Relaxed crystal structures

Rb2AgVCl6 (C2/m), relaxed in r2SCAN+rVV10:
{"group": "C2/m", "cell": {"a": 11.878, "b": 6.962, "c": 6.516, "beta": 99.59}, "sites": [["Rb", "4i", 0.3301, 0, 0.2524], ["Ag", "2a", 0, 0, 0], ["V", "2c", 0, 0, 0.5], ["Cl", "4i", 0.166, 0, 0.7734], ["Cl", "8j", 0.0851, 0.2433, 0.3173]]}

RbVCl3 (P63/mmc), relaxed in r2SCAN+rVV10:
{"group": "P6_3/mmc", "cell": {"a": 6.983, "c": 5.873}, "sites": [["Rb", "2d", "1/3", "2/3", 0.75], ["V", "2a", 0, 0, 0], ["Cl", "6h", 0.1637, 0.3274, 0.25]]}

RbVF3 (Pm-3m), relaxed in r2SCAN+rVV10:
{"group": "Pm-3m", "cell": {"a": 4.156}, "sites": [["Rb", "1b", 0.5, 0.5, 0.5], ["V", "1a", 0, 0, 0], ["F", "3d", 0.5, 0, 0]]}

RbVF3 (P63/mmc), relaxed in r2SCAN+rVV10:
{"group": "P6_3/mmc", "cell": {"a": 5.93, "c": 5.132}, "sites": [["Rb", "2d", "1/3", "2/3", 0.75], ["V", "2a", 0, 0, 0], ["F", "6h", 0.1572, 0.3144, 0.25]]}

Rb2NbVH6 (P-3m1), relaxed in r2SCAN+rVV10:
{"group": "P-3m1", "cell": {"a": 6.164, "c": 5.08}, "sites": [["Rb", "2d", "1/3", "2/3", 0.7718], ["V", "1a", 0, 0, 0], ["Nb", "1b", 0, 0, 0.5], ["H", "6i", 0.137, 0.274, 0.2345]]}

RbKV2H6 (P-6m2), relaxed in r2SCAN+rVV10:
{"group": "P-6m2", "cell": {"a": 5.937, "c": 4.898}, "sites": [["K", "1c", "1/3", "2/3", 0], ["Rb", "1f", "2/3", "1/3", 0.5], ["V", "2g", 0, 0, 0.2495], ["H", "3j", 0.8617, 0.1383, 0], ["H", "3k", 0.1381, 0.8619, 0.5]]}

RbV2OSe2 (P4/mmm), relaxed in r2SCAN+rVV10:
{"group": "P4/mmm", "cell": {"a": 3.995, "c": 7.526}, "sites": [["Rb", "1b", 0, 0, 0.5], ["V", "2f", 0, 0.5, 0], ["Se", "2h", 0.5, 0.5, 0.2287], ["O", "1a", 0, 0, 0]]}
